Relaxed structures from a DFT study of Si substituting for Al at the coincidence interface of Al-terminated θ-CuAl2(001) with two sheets of graphene

They can include metastable forms and reference structures, such as a clean host or a free molecule. Learned potentials proposed many of the starting structures, and made any amorphous part.

A periodic cell (Al63Cu32Si), relaxed in r2SCAN+rVV10:
96
Lattice="11.9776 0 0 0 11.9776 0 0 0 9.5793" pbc="T T T"
Al 8.034 0.957 0
Al 11.119 2.138 -0.001
Al 9.907 5.054 -0.001
Al 2.053 6.96 -0.001
Al 8.022 6.956 -0.001
Al 5.037 8.032 0
Al 11.039 8.019 0
Al 3.961 11.018 0
Cu 0.003 0.018 1.19
Cu 5.99 0.009 1.197
Cu 2.952 3.004 1.186
Cu 9.001 2.998 1.192
Cu 0.009 5.948 1.188
Cu 5.993 5.994 1.197
Cu 2.998 8.987 1.199
Cu 8.993 8.986 1.196
Al 3.941 0.958 2.392
Al 9.95 0.967 2.38
Al 0.947 2.027 2.427
Al 6.937 2.05 2.388
Al 11.01 3.94 2.427
Al 5.019 3.953 2.387
Al 2.028 5.022 2.376
Al 8.029 5.037 2.397
Al 3.941 6.935 2.395
Al 9.944 6.938 2.393
Al 0.957 8.014 2.389
Al 6.947 8.034 2.396
Al 5.038 9.94 2.397
Al 11.035 9.93 2.387
Al 2.04 11.023 2.396
Al 8.035 11.031 2.396
Cu 5.987 0.004 3.591
Cu 2.987 2.996 3.588
Cu 8.967 2.989 3.592
Cu 0.002 5.981 3.59
Cu 5.985 5.99 3.591
Cu 2.995 8.979 3.591
Cu 8.988 8.984 3.59
Cu 11.972 11.962 3.59
Al 2.038 0.944 4.789
Al 8.026 0.951 4.79
Al 5.026 2.045 4.789
Al 11.013 2.029 4.788
Al 0.942 3.936 4.789
Al 6.931 3.946 4.787
Al 3.943 5.036 4.786
Al 9.93 5.034 4.789
Al 2.04 6.938 4.789
Al 8.03 6.942 4.788
Al 5.041 8.037 4.79
Al 11.028 8.021 4.79
Al 0.951 9.925 4.787
Al 6.945 9.939 4.788
Al 3.947 11.025 4.789
Al 9.936 11.021 4.788
Cu 5.988 0.004 5.986
Cu 2.986 2.998 5.987
Cu 8.966 2.991 5.985
Cu 0.003 5.98 5.989
Cu 5.986 5.989 5.987
Cu 2.994 8.98 5.987
Cu 8.986 8.983 5.986
Cu 11.973 11.96 5.984
Al 0.947 2.026 7.147
Al 11.01 3.941 7.15
Al 3.941 0.959 7.183
Al 9.948 0.965 7.194
Al 6.937 2.05 7.19
Al 5.019 3.953 7.189
Al 2.028 5.023 7.206
Al 8.03 5.037 7.182
Al 3.939 6.934 7.183
Al 9.943 6.937 7.184
Al 0.958 8.015 7.189
Al 6.947 8.034 7.181
Al 5.038 9.94 7.181
Al 11.033 9.93 7.188
Al 2.04 11.024 7.181
Al 8.035 11.031 7.182
Cu 0.001 0.019 8.384
Cu 5.989 0.01 8.381
Cu 2.954 3.003 8.39
Cu 9.002 2.997 8.385
Cu 0.009 5.949 8.392
Cu 5.992 5.995 8.378
Cu 3 8.988 8.38
Cu 8.994 8.983 8.38
Al 2.058 0.923 9.576
Al 5.021 2.054 9.578
Si 0.956 3.949 9.578
Al 6.945 3.949 9.578
Al 3.965 5.049 9.576
Al 0.956 9.94 9.577
Al 6.946 9.94 9.577
Al 9.941 11.029 9.578

A periodic cell (Al59C80Cu30Si), relaxed in r2SCAN+rVV10 with the first 58 atoms held:
170
Lattice="5.9905 5.9905 0 -11.981 5.9905 0 -0.4196 -0.4196 19.7198" pbc="T T T"
C -1.664 1.918 14.944
C -3.055 2.309 14.935
C 0.729 2.502 14.941
C -0.66 2.914 14.92
C -5.859 3.106 14.927
C -7.25 3.51 14.918
C -1.061 4.307 14.917
C -2.451 4.716 14.936
C -7.655 4.902 14.927
C -9.041 5.315 14.938
C -0.06 5.302 14.94
C -5.254 5.507 14.93
C 3.722 5.499 14.941
C 2.335 5.91 14.925
C -2.864 6.102 14.932
C -4.254 6.506 14.918
C -9.45 6.704 14.92
C -10.842 7.105 14.925
C 1.934 7.302 14.92
C -8.452 7.706 14.935
C 0.545 7.71 14.938
C -4.659 7.897 14.932
C -6.044 8.309 14.936
C -2.257 8.504 14.942
C -8.843 9.097 14.944
C -6.454 9.7 14.917
C -7.846 10.1 14.92
C -5.459 10.701 14.94
C -1.261 0.516 14.996
C 1.737 3.51 14.996
C -3.456 3.708 14.985
C -4.858 4.113 14.963
C 1.332 4.911 14.953
C -6.648 5.902 14.963
C -11.84 6.102 14.953
C -0.46 6.701 14.998
C -1.862 7.109 14.981
C -7.053 7.305 14.985
C -3.652 8.898 14.981
C -4.059 10.301 14.998
Cu -1.098 0.675 17.244
Cu 1.895 3.673 17.244
Cu -3.961 3.789 17.232
Cu -6.971 6.799 17.232
Cu -0.973 6.787 17.231
Cu -3.974 9.788 17.231
Al -3.086 1.701 18.49
Al -6.033 2.825 18.484
Al -0.11 2.755 18.494
Al -7.935 4.728 18.484
Al -1.942 4.727 18.487
Al 3.975 4.66 18.494
Al -10.982 5.792 18.486
Al -4.933 5.828 18.483
Al 1.022 5.769 18.486
Al -9.06 7.675 18.49
Al -3.03 7.73 18.478
Al -6.034 8.819 18.487
Al 1.439 2.106 1.108
Al -1.547 3.215 1.098
Al -5.631 5.134 1.088
Al 0.339 5.122 1.108
Al -8.624 6.222 1.105
Al -2.637 6.232 1.099
Al 3.326 6.206 1.107
Al -4.529 8.126 1.1
Al 1.455 8.126 1.103
Al -7.543 9.211 1.097
Al -1.536 9.223 1.11
Al -5.641 11.101 1.108
Cu -0.608 1.166 2.293
Cu -3.588 4.182 2.288
Cu 2.387 4.162 2.293
Cu -6.579 7.173 2.29
Cu -0.594 7.176 2.294
Cu -3.585 10.166 2.296
Al -2.636 2.135 3.467
Al -5.621 3.21 3.477
Al 0.363 3.193 3.479
Al -7.55 5.141 3.481
Al -1.548 5.137 3.463
Al 4.415 5.132 3.478
Al -10.549 6.195 3.479
Al -4.546 6.214 3.465
Al 1.427 6.201 3.477
Al -8.624 8.125 3.471
Al -2.623 8.137 3.486
Al -5.623 9.21 3.466
Cu -0.605 1.165 4.686
Cu -3.587 4.166 4.681
Cu 2.387 4.164 4.688
Cu -6.594 7.172 4.686
Cu -0.602 7.17 4.697
Cu -3.589 10.158 4.703
Al 1.453 2.101 5.839
Al -1.532 3.212 5.838
Al -5.647 5.112 5.81
Al 0.338 5.122 5.842
Al -2.635 6.187 5.83
Al 3.322 6.22 5.84
Al -4.573 8.127 5.834
Al -7.547 9.225 5.843
Al -5.639 11.1 5.846
Al -4.56 2.129 5.854
Al -8.63 6.197 5.865
Al -1.535 9.22 5.872
Cu -0.594 1.165 7.133
Cu -3.571 4.169 7.131
Cu 2.385 4.178 7.133
Cu -6.592 7.187 7.141
Cu -0.66 7.188 7.182
Cu -3.568 10.101 7.189
Si -2.832 7.929 7.852
Al -2.688 2.07 8.08
Al 0.367 3.201 8.113
Al -5.628 3.263 8.114
Al -1.464 5.024 8.074
Al -7.467 5.109 8.107
Al 4.42 5.14 8.117
Al -10.503 6.2 8.109
Al -4.572 6.184 8.081
Al 1.432 6.25 8.104
Al -8.698 8.075 8.084
Al -5.739 9.298 8.079
C -1.303 0.546 11.615
C 1.093 1.146 11.609
C -0.3 1.549 11.613
C 2.096 2.148 11.613
C -3.1 2.342 11.603
C -4.494 2.747 11.599
C -0.704 2.941 11.61
C -2.096 3.345 11.601
C -7.294 3.541 11.608
C 1.692 3.541 11.616
C 0.299 3.945 11.612
C -4.898 4.14 11.606
C 4.088 4.14 11.609
C -6.29 4.544 11.614
C 2.696 4.544 11.613
C -2.501 4.738 11.591
C -3.894 5.143 11.595
C 5.092 5.143 11.61
C -9.09 5.337 11.599
C -0.105 5.337 11.602
C -10.484 5.742 11.598
C -1.498 5.743 11.59
C -6.694 5.936 11.607
C 2.292 5.936 11.61
C -8.087 6.34 11.601
C 0.899 6.341 11.598
C -4.298 6.537 11.592
C -5.691 6.94 11.596
C 3.295 6.939 11.613
C -1.902 7.136 11.594
C -3.294 7.54 11.595
C -8.492 7.734 11.602
C 0.493 7.734 11.597
C -0.899 8.139 11.6
C -6.096 8.333 11.592
C -7.489 8.738 11.601
C -3.698 8.932 11.595
C -5.091 9.337 11.591
C -2.695 9.935 11.601
C -5.496 10.729 11.602
Cu -1.041 0.73 19.619
Cu 1.95 3.729 19.62
Cu -3.998 3.767 19.607
Cu -6.994 6.763 19.607
Cu -1.005 6.764 19.612
Cu -3.997 9.755 19.614

A periodic cell (Al59C80Cu30Si), relaxed in r2SCAN+rVV10 with the first 58 atoms held:
170
Lattice="5.9905 5.9905 0 -11.981 5.9905 0 -0.4196 -0.4196 19.7198" pbc="T T T"
C -1.664 1.918 14.944
C -3.055 2.309 14.935
C 0.729 2.502 14.941
C -0.66 2.914 14.92
C -5.859 3.106 14.927
C -7.25 3.51 14.918
C -1.061 4.307 14.917
C -2.451 4.716 14.936
C -7.655 4.902 14.927
C -9.041 5.315 14.938
C -0.06 5.302 14.94
C -5.254 5.507 14.93
C 3.722 5.499 14.941
C 2.335 5.91 14.925
C -2.864 6.102 14.932
C -4.254 6.506 14.918
C -9.45 6.704 14.92
C -10.842 7.105 14.925
C 1.934 7.302 14.92
C -8.452 7.706 14.935
C 0.545 7.71 14.938
C -4.659 7.897 14.932
C -6.044 8.309 14.936
C -2.257 8.504 14.942
C -8.843 9.097 14.944
C -6.454 9.7 14.917
C -7.846 10.1 14.92
C -5.459 10.701 14.94
C -1.261 0.516 14.996
C 1.737 3.51 14.996
C -3.456 3.708 14.985
C -4.858 4.113 14.963
C 1.332 4.911 14.953
C -6.648 5.902 14.963
C -11.84 6.102 14.953
C -0.46 6.701 14.998
C -1.862 7.109 14.981
C -7.053 7.305 14.985
C -3.652 8.898 14.981
C -4.059 10.301 14.998
Cu -1.098 0.675 17.244
Cu 1.895 3.673 17.244
Cu -3.961 3.789 17.232
Cu -6.971 6.799 17.232
Cu -0.973 6.787 17.231
Cu -3.974 9.788 17.231
Al -3.086 1.701 18.49
Al -6.033 2.825 18.484
Al -0.11 2.755 18.494
Al -7.935 4.728 18.484
Al -1.942 4.727 18.487
Al 3.975 4.66 18.494
Al -10.982 5.792 18.486
Al -4.933 5.828 18.483
Al 1.022 5.769 18.486
Al -9.06 7.675 18.49
Al -3.03 7.73 18.478
Al -6.034 8.819 18.487
Al 1.438 2.109 1.107
Al -1.547 3.219 1.1
Al -5.626 5.137 1.091
Al 0.342 5.122 1.106
Al -8.625 6.225 1.102
Al -2.638 6.229 1.1
Al 3.326 6.208 1.108
Al -4.53 8.123 1.098
Al 1.455 8.129 1.106
Al -7.541 9.211 1.098
Al -1.531 9.226 1.105
Al -5.642 11.105 1.106
Cu -0.608 1.173 2.293
Cu -3.59 4.183 2.291
Cu 2.392 4.163 2.294
Cu -6.579 7.171 2.289
Cu -0.594 7.174 2.292
Cu -3.588 10.167 2.291
Al -2.631 2.152 3.479
Al -5.619 3.214 3.479
Al 0.369 3.203 3.48
Al -7.546 5.144 3.476
Al -1.553 5.133 3.465
Al 4.421 5.142 3.479
Al -10.544 6.212 3.468
Al -4.555 6.207 3.483
Al 1.44 6.208 3.471
Al -8.611 8.132 3.477
Al -2.632 8.13 3.465
Al -5.63 9.207 3.462
Cu -0.593 1.184 4.688
Cu -3.591 4.184 4.697
Cu 2.402 4.178 4.688
Cu -6.58 7.172 4.694
Cu -0.588 7.171 4.686
Cu -3.593 10.175 4.683
Al 1.473 2.124 5.842
Al -1.543 3.237 5.842
Al 0.36 5.116 5.844
Al -2.611 6.214 5.83
Al 3.341 6.244 5.84
Al -4.547 8.151 5.829
Al -7.523 9.218 5.84
Al -1.534 9.229 5.813
Al -5.649 11.124 5.842
Al -4.542 2.154 5.862
Al -5.646 5.121 5.866
Al -8.611 6.221 5.855
Cu -0.597 1.194 7.135
Cu 2.413 4.173 7.135
Cu -0.593 7.154 7.138
Cu -3.611 10.168 7.132
Cu -3.616 4.237 7.181
Cu -6.525 7.15 7.178
Si -4.354 6.406 7.851
Al -2.67 2.15 8.107
Al -5.702 3.239 8.106
Al 0.371 3.219 8.111
Al -1.452 5.048 8.077
Al -7.542 5.083 8.112
Al 4.437 5.144 8.111
Al -10.48 6.279 8.08
Al 1.513 6.269 8.082
Al -8.614 8.092 8.105
Al -2.615 8.15 8.079
Al -5.715 9.308 8.076
C -1.073 0.706 11.612
C -2.465 1.109 11.608
C -0.07 1.709 11.61
C -2.87 2.503 11.597
C -4.264 2.908 11.595
C -0.474 3.102 11.606
C -1.867 3.506 11.597
C -7.063 3.701 11.61
C 1.922 3.701 11.611
C -8.456 4.105 11.601
C 0.529 4.105 11.607
C -4.668 4.301 11.598
C -6.06 4.704 11.607
C 2.926 4.704 11.61
C -2.272 4.899 11.586
C -3.665 5.304 11.589
C -8.86 5.498 11.596
C 0.125 5.498 11.598
C -10.254 5.903 11.596
C -1.267 5.902 11.588
C -6.464 6.097 11.598
C 2.522 6.096 11.607
C -7.857 6.501 11.595
C 1.129 6.501 11.596
C -4.069 6.696 11.59
C -5.461 7.099 11.589
C -10.659 7.296 11.607
C -1.672 7.296 11.594
C -3.065 7.699 11.591
C -8.262 7.895 11.596
C 0.724 7.895 11.596
C -9.656 8.299 11.608
C -0.669 8.299 11.602
C -5.866 8.493 11.586
C -7.258 8.898 11.597
C -3.469 9.093 11.594
C -4.862 9.497 11.588
C -7.663 10.29 11.606
C -5.267 10.89 11.598
C -6.659 11.294 11.607
Cu -1.042 0.732 19.619
Cu 1.951 3.73 19.62
Cu -3.998 3.767 19.609
Cu -6.995 6.763 19.607
Cu -1.006 6.763 19.611
Cu -3.996 9.754 19.611

A periodic cell (Al59C80Cu30Si), relaxed in r2SCAN+rVV10 with the first 58 atoms held:
170
Lattice="5.9905 5.9905 0 -11.981 5.9905 0 -0.4196 -0.4196 19.7198" pbc="T T T"
C -1.664 1.918 14.944
C -3.055 2.309 14.935
C 0.729 2.502 14.941
C -0.66 2.914 14.92
C -5.859 3.106 14.927
C -7.25 3.51 14.918
C -1.061 4.307 14.917
C -2.451 4.716 14.936
C -7.655 4.902 14.927
C -9.041 5.315 14.938
C -0.06 5.302 14.94
C -5.254 5.507 14.93
C 3.722 5.499 14.941
C 2.335 5.91 14.925
C -2.864 6.102 14.932
C -4.254 6.506 14.918
C -9.45 6.704 14.92
C -10.842 7.105 14.925
C 1.934 7.302 14.92
C -8.452 7.706 14.935
C 0.545 7.71 14.938
C -4.659 7.897 14.932
C -6.044 8.309 14.936
C -2.257 8.504 14.942
C -8.843 9.097 14.944
C -6.454 9.7 14.917
C -7.846 10.1 14.92
C -5.459 10.701 14.94
C -1.261 0.516 14.996
C 1.737 3.51 14.996
C -3.456 3.708 14.985
C -4.858 4.113 14.963
C 1.332 4.911 14.953
C -6.648 5.902 14.963
C -11.84 6.102 14.953
C -0.46 6.701 14.998
C -1.862 7.109 14.981
C -7.053 7.305 14.985
C -3.652 8.898 14.981
C -4.059 10.301 14.998
Cu -1.098 0.675 17.244
Cu 1.895 3.673 17.244
Cu -3.961 3.789 17.232
Cu -6.971 6.799 17.232
Cu -0.973 6.787 17.231
Cu -3.974 9.788 17.231
Al -3.086 1.701 18.49
Al -6.033 2.825 18.484
Al -0.11 2.755 18.494
Al -7.935 4.728 18.484
Al -1.942 4.727 18.487
Al 3.975 4.66 18.494
Al -10.982 5.792 18.486
Al -4.933 5.828 18.483
Al 1.022 5.769 18.486
Al -9.06 7.675 18.49
Al -3.03 7.73 18.478
Al -6.034 8.819 18.487
Al 1.437 2.106 1.111
Al -1.541 3.212 1.099
Al -5.629 5.135 1.085
Al 0.345 5.119 1.107
Al -8.628 6.227 1.1
Al -2.638 6.233 1.096
Al 3.334 6.201 1.117
Al -4.534 8.131 1.106
Al 1.463 8.121 1.094
Al -7.541 9.213 1.1
Al -1.533 9.23 1.105
Al -5.639 11.107 1.114
Cu -0.601 1.165 2.307
Cu -3.582 4.178 2.277
Cu 2.392 4.157 2.305
Cu -6.585 7.176 2.29
Cu -0.588 7.175 2.281
Cu -3.59 10.175 2.297
Al -2.619 2.14 3.477
Al -5.61 3.212 3.46
Al 0.36 3.2 3.483
Al -7.544 5.136 3.465
Al -1.552 5.145 3.461
Al 4.425 5.135 3.498
Al -10.549 6.203 3.499
Al -4.545 6.212 3.457
Al 1.444 6.206 3.469
Al -8.624 8.123 3.478
Al -2.622 8.145 3.469
Al -5.617 9.206 3.483
Cu -0.59 1.173 4.718
Cu -3.578 4.181 4.665
Cu 2.397 4.179 4.704
Cu -6.572 7.167 4.684
Cu -0.587 7.179 4.669
Cu -3.585 10.17 4.703
Al -4.507 2.119 5.815
Al -1.527 3.229 5.837
Al -5.621 5.108 5.822
Al 0.341 5.138 5.841
Al -8.597 6.213 5.838
Al -2.644 6.244 5.815
Al -7.518 9.224 5.822
Al -1.531 9.227 5.832
Al 1.439 2.164 5.862
Al 3.376 6.211 5.886
Al -4.538 8.141 5.858
Al -5.634 11.108 5.888
Cu -3.57 4.171 7.099
Cu -6.575 7.143 7.137
Cu -0.597 7.188 7.106
Cu -0.53 1.161 7.218
Cu 2.38 4.18 7.167
Cu -3.596 10.225 7.191
Si -10.329 6.402 7.87
Al -2.64 2.111 8.1
Al -5.563 3.174 8.119
Al 0.229 3.368 8.076
Al -7.392 5.01 8.06
Al 4.481 5.042 8.119
Al -1.602 5.199 8.131
Al -4.477 6.243 8.069
Al 1.479 6.291 8.086
Al -8.586 8.147 8.098
Al -2.671 8.119 8.083
Al -5.66 9.193 8.131
C -1.23 0.551 11.607
C -2.622 0.954 11.609
C -0.227 1.554 11.601
C -3.027 2.347 11.603
C -4.421 2.752 11.604
C -0.631 2.946 11.602
C -2.024 3.351 11.601
C -7.221 3.546 11.617
C 1.765 3.546 11.602
C -8.613 3.95 11.607
C 0.372 3.95 11.603
C -4.825 4.145 11.613
C -6.218 4.549 11.618
C 2.769 4.549 11.605
C -2.429 4.743 11.6
C -3.822 5.148 11.608
C -9.018 5.343 11.592
C -0.032 5.343 11.604
C -10.411 5.748 11.591
C -1.425 5.747 11.601
C -6.622 5.941 11.606
C 2.365 5.941 11.605
C -8.015 6.345 11.59
C 0.971 6.346 11.6
C -4.226 6.541 11.612
C -5.618 6.945 11.604
C -10.816 7.14 11.593
C -1.83 7.141 11.613
C -3.222 7.545 11.617
C -8.419 7.739 11.587
C 0.566 7.74 11.604
C -9.813 8.143 11.593
C -0.827 8.144 11.612
C -6.023 8.338 11.596
C -7.415 8.743 11.595
C -3.626 8.937 11.61
C -5.019 9.342 11.597
C -7.82 10.136 11.603
C -5.423 10.736 11.598
C -6.816 11.139 11.604
Cu -1.041 0.73 19.624
Cu 1.952 3.728 19.624
Cu -3.997 3.766 19.604
Cu -6.995 6.764 19.607
Cu -1.004 6.763 19.608
Cu -3.998 9.756 19.614

A periodic cell (Al59C80Cu30Si), relaxed in r2SCAN+rVV10 with the first 58 atoms held:
170
Lattice="5.9905 5.9905 0 -11.981 5.9905 0 -0.4196 -0.4196 19.7198" pbc="T T T"
C -1.664 1.918 14.944
C -3.055 2.309 14.935
C 0.729 2.502 14.941
C -0.66 2.914 14.92
C -5.859 3.106 14.927
C -7.25 3.51 14.918
C -1.061 4.307 14.917
C -2.451 4.716 14.936
C -7.655 4.902 14.927
C -9.041 5.315 14.938
C -0.06 5.302 14.94
C -5.254 5.507 14.93
C 3.722 5.499 14.941
C 2.335 5.91 14.925
C -2.864 6.102 14.932
C -4.254 6.506 14.918
C -9.45 6.704 14.92
C -10.842 7.105 14.925
C 1.934 7.302 14.92
C -8.452 7.706 14.935
C 0.545 7.71 14.938
C -4.659 7.897 14.932
C -6.044 8.309 14.936
C -2.257 8.504 14.942
C -8.843 9.097 14.944
C -6.454 9.7 14.917
C -7.846 10.1 14.92
C -5.459 10.701 14.94
C -1.261 0.516 14.996
C 1.737 3.51 14.996
C -3.456 3.708 14.985
C -4.858 4.113 14.963
C 1.332 4.911 14.953
C -6.648 5.902 14.963
C -11.84 6.102 14.953
C -0.46 6.701 14.998
C -1.862 7.109 14.981
C -7.053 7.305 14.985
C -3.652 8.898 14.981
C -4.059 10.301 14.998
Cu -1.098 0.675 17.244
Cu 1.895 3.673 17.244
Cu -3.961 3.789 17.232
Cu -6.971 6.799 17.232
Cu -0.973 6.787 17.231
Cu -3.974 9.788 17.231
Al -3.086 1.701 18.49
Al -6.033 2.825 18.484
Al -0.11 2.755 18.494
Al -7.935 4.728 18.484
Al -1.942 4.727 18.487
Al 3.975 4.66 18.494
Al -10.982 5.792 18.486
Al -4.933 5.828 18.483
Al 1.022 5.769 18.486
Al -9.06 7.675 18.49
Al -3.03 7.73 18.478
Al -6.034 8.819 18.487
Al 1.437 2.108 1.111
Al -1.545 3.212 1.097
Al -5.633 5.135 1.087
Al 0.344 5.114 1.108
Al -8.628 6.229 1.101
Al -2.64 6.231 1.095
Al 3.334 6.198 1.119
Al -4.535 8.128 1.105
Al 1.462 8.118 1.095
Al -7.546 9.208 1.105
Al -1.535 9.225 1.104
Al -5.644 11.103 1.11
Cu -0.603 1.165 2.305
Cu -3.59 4.176 2.278
Cu 2.393 4.155 2.308
Cu -6.587 7.176 2.294
Cu -0.59 7.168 2.281
Cu -3.59 10.173 2.295
Al -2.635 2.133 3.468
Al -5.621 3.203 3.46
Al 0.361 3.202 3.483
Al -7.543 5.139 3.466
Al -1.562 5.135 3.461
Al 4.42 5.129 3.499
Al -10.542 6.209 3.48
Al -4.562 6.205 3.467
Al 1.436 6.189 3.478
Al -8.617 8.13 3.499
Al -2.632 8.127 3.458
Al -5.623 9.199 3.484
Cu -0.609 1.171 4.705
Cu -3.597 4.165 4.666
Cu 2.395 4.16 4.718
Cu -6.591 7.166 4.702
Cu -0.603 7.159 4.668
Cu -3.586 10.151 4.689
Al -4.532 2.096 5.814
Al -1.556 3.232 5.838
Al -5.65 5.112 5.825
Al 0.344 5.11 5.84
Al -8.626 6.184 5.843
Al -2.669 6.221 5.815
Al -1.527 9.199 5.83
Al -5.645 11.095 5.826
Al 1.41 2.134 5.861
Al 3.35 6.184 5.888
Al -4.564 8.116 5.859
Al -7.531 9.211 5.887
Cu -3.608 4.172 7.1
Cu -0.599 7.151 7.104
Cu -3.562 10.154 7.143
Cu -0.605 1.198 7.169
Cu 2.417 4.109 7.217
Cu -6.65 7.177 7.192
Si -8.823 7.919 7.871
Al -2.722 2.095 8.079
Al -5.581 3.152 8.121
Al 0.207 3.348 8.076
Al -7.414 4.985 8.061
Al 4.532 5.087 8.12
Al -1.622 5.182 8.132
Al -10.564 6.17 8.105
Al -4.554 6.23 8.09
Al 1.458 6.21 8.107
Al -2.685 8.043 8.064
Al -5.613 9.234 8.134
C -1.32 0.529 11.607
C 1.075 1.129 11.591
C -0.317 1.532 11.601
C 2.079 2.131 11.593
C -3.117 2.325 11.603
C -4.511 2.73 11.603
C -0.721 2.924 11.602
C -2.114 3.329 11.601
C -7.311 3.524 11.616
C 1.675 3.524 11.601
C 0.282 3.928 11.602
C -4.916 4.123 11.612
C 4.071 4.122 11.6
C -6.308 4.527 11.618
C 2.679 4.527 11.603
C -2.519 4.721 11.599
C -3.912 5.127 11.607
C 5.074 5.126 11.604
C -9.107 5.321 11.592
C -0.122 5.32 11.603
C -10.501 5.725 11.587
C -1.515 5.725 11.599
C -6.712 5.92 11.607
C 2.275 5.919 11.604
C -8.105 6.324 11.592
C 0.881 6.324 11.599
C -4.316 6.519 11.611
C -5.709 6.923 11.605
C 3.278 6.922 11.608
C -1.92 7.119 11.611
C -3.312 7.523 11.616
C -8.509 7.717 11.591
C 0.476 7.717 11.602
C -0.917 8.122 11.611
C -6.114 8.316 11.596
C -7.506 8.72 11.594
C -3.716 8.915 11.609
C -5.11 9.32 11.597
C -2.713 9.918 11.607
C -5.514 10.712 11.6
Cu -1.04 0.73 19.622
Cu 1.952 3.728 19.625
Cu -3.998 3.766 19.604
Cu -6.995 6.764 19.609
Cu -1.004 6.762 19.608
Cu -3.998 9.756 19.613

A periodic cell (Al59C80Cu30Si), relaxed in r2SCAN+rVV10 with the first 58 atoms held:
170
Lattice="5.9905 5.9905 0 -11.981 5.9905 0 -0.4196 -0.4196 19.7198" pbc="T T T"
C -1.664 1.918 14.944
C -3.055 2.309 14.935
C 0.729 2.502 14.941
C -0.66 2.914 14.92
C -5.859 3.106 14.927
C -7.25 3.51 14.918
C -1.061 4.307 14.917
C -2.451 4.716 14.936
C -7.655 4.902 14.927
C -9.041 5.315 14.938
C -0.06 5.302 14.94
C -5.254 5.507 14.93
C 3.722 5.499 14.941
C 2.335 5.91 14.925
C -2.864 6.102 14.932
C -4.254 6.506 14.918
C -9.45 6.704 14.92
C -10.842 7.105 14.925
C 1.934 7.302 14.92
C -8.452 7.706 14.935
C 0.545 7.71 14.938
C -4.659 7.897 14.932
C -6.044 8.309 14.936
C -2.257 8.504 14.942
C -8.843 9.097 14.944
C -6.454 9.7 14.917
C -7.846 10.1 14.92
C -5.459 10.701 14.94
C -1.261 0.516 14.996
C 1.737 3.51 14.996
C -3.456 3.708 14.985
C -4.858 4.113 14.963
C 1.332 4.911 14.953
C -6.648 5.902 14.963
C -11.84 6.102 14.953
C -0.46 6.701 14.998
C -1.862 7.109 14.981
C -7.053 7.305 14.985
C -3.652 8.898 14.981
C -4.059 10.301 14.998
Cu -1.098 0.675 17.244
Cu 1.895 3.673 17.244
Cu -3.961 3.789 17.232
Cu -6.971 6.799 17.232
Cu -0.973 6.787 17.231
Cu -3.974 9.788 17.231
Al -3.086 1.701 18.49
Al -6.033 2.825 18.484
Al -0.11 2.755 18.494
Al -7.935 4.728 18.484
Al -1.942 4.727 18.487
Al 3.975 4.66 18.494
Al -10.982 5.792 18.486
Al -4.933 5.828 18.483
Al 1.022 5.769 18.486
Al -9.06 7.675 18.49
Al -3.03 7.73 18.478
Al -6.034 8.819 18.487
Al 1.441 2.104 1.108
Al -1.546 3.214 1.099
Al -5.63 5.133 1.09
Al 0.342 5.119 1.109
Al -8.624 6.224 1.103
Al -2.637 6.229 1.099
Al 3.332 6.201 1.109
Al -4.533 8.127 1.101
Al 1.46 8.123 1.099
Al -7.542 9.209 1.1
Al -1.533 9.227 1.108
Al -5.641 11.102 1.108
Cu -0.605 1.165 2.294
Cu -3.589 4.177 2.288
Cu 2.393 4.159 2.296
Cu -6.582 7.171 2.292
Cu -0.59 7.174 2.291
Cu -3.586 10.169 2.295
Al -2.625 2.138 3.473
Al -5.621 3.213 3.467
Al 0.366 3.195 3.481
Al -7.549 5.143 3.487
Al -1.547 5.13 3.468
Al 4.429 5.126 3.48
Al -10.548 6.199 3.479
Al -4.548 6.212 3.459
Al 1.438 6.196 3.474
Al -8.614 8.127 3.479
Al -2.629 8.132 3.461
Al -5.617 9.199 3.486
Cu -0.596 1.162 4.691
Cu -3.58 4.169 4.682
Cu 2.406 4.165 4.693
Cu -6.582 7.162 4.694
Cu -0.59 7.16 4.685
Cu -3.581 10.161 4.697
Al -4.516 2.104 5.818
Al 1.445 2.125 5.843
Al -1.531 3.214 5.847
Al -5.611 5.123 5.814
Al 0.358 5.113 5.849
Al -2.636 6.212 5.84
Al -4.534 8.112 5.841
Al -1.543 9.188 5.821
Al -8.646 6.231 5.867
Al 3.356 6.206 5.861
Al -7.518 9.192 5.865
Al -5.618 11.094 5.862
Cu -0.606 1.167 7.143
Cu -3.584 4.17 7.13
Cu 2.413 4.18 7.144
Cu -0.595 7.165 7.136
Cu -6.606 7.116 7.175
Cu -3.534 10.181 7.177
Si -7.355 4.949 7.85
Al -2.681 2.098 8.095
Al -5.609 3.201 8.074
Al 0.346 3.231 8.107
Al 4.531 5.041 8.088
Al -1.491 5.07 8.086
Al -4.489 6.241 8.078
Al 1.478 6.25 8.1
Al -10.529 6.259 8.12
Al -8.694 8.098 8.11
Al -2.68 8.057 8.075
Al -5.606 9.187 8.131
C -1.253 0.597 11.613
C -2.645 1 11.609
C 1.142 1.197 11.607
C -0.25 1.6 11.612
C 2.145 2.199 11.609
C -3.05 2.393 11.598
C -4.444 2.798 11.591
C -0.654 2.992 11.61
C -2.046 3.397 11.601
C -7.244 3.592 11.595
C 1.742 3.592 11.614
C -8.636 3.996 11.594
C 0.349 3.996 11.612
C -4.848 4.191 11.594
C 4.138 4.191 11.607
C -6.241 4.595 11.596
C 2.746 4.595 11.611
C -2.451 4.79 11.595
C -3.844 5.195 11.597
C 5.142 5.194 11.608
C -9.04 5.389 11.588
C -0.055 5.388 11.603
C -10.433 5.794 11.594
C -1.448 5.793 11.596
C -6.645 5.988 11.594
C 2.342 5.987 11.606
C -8.037 6.391 11.589
C 0.949 6.392 11.596
C -4.249 6.587 11.603
C -5.642 6.991 11.597
C -1.853 7.187 11.601
C -3.245 7.591 11.608
C -8.442 7.785 11.595
C 0.544 7.785 11.591
C -0.849 8.19 11.595
C -6.046 8.384 11.595
C -7.439 8.789 11.599
C -3.648 8.983 11.601
C -5.042 9.388 11.595
C -5.447 10.781 11.602
Cu -1.04 0.731 19.619
Cu 1.951 3.728 19.62
Cu -3.998 3.767 19.607
Cu -6.994 6.762 19.608
Cu -1.005 6.764 19.612
Cu -3.997 9.755 19.613
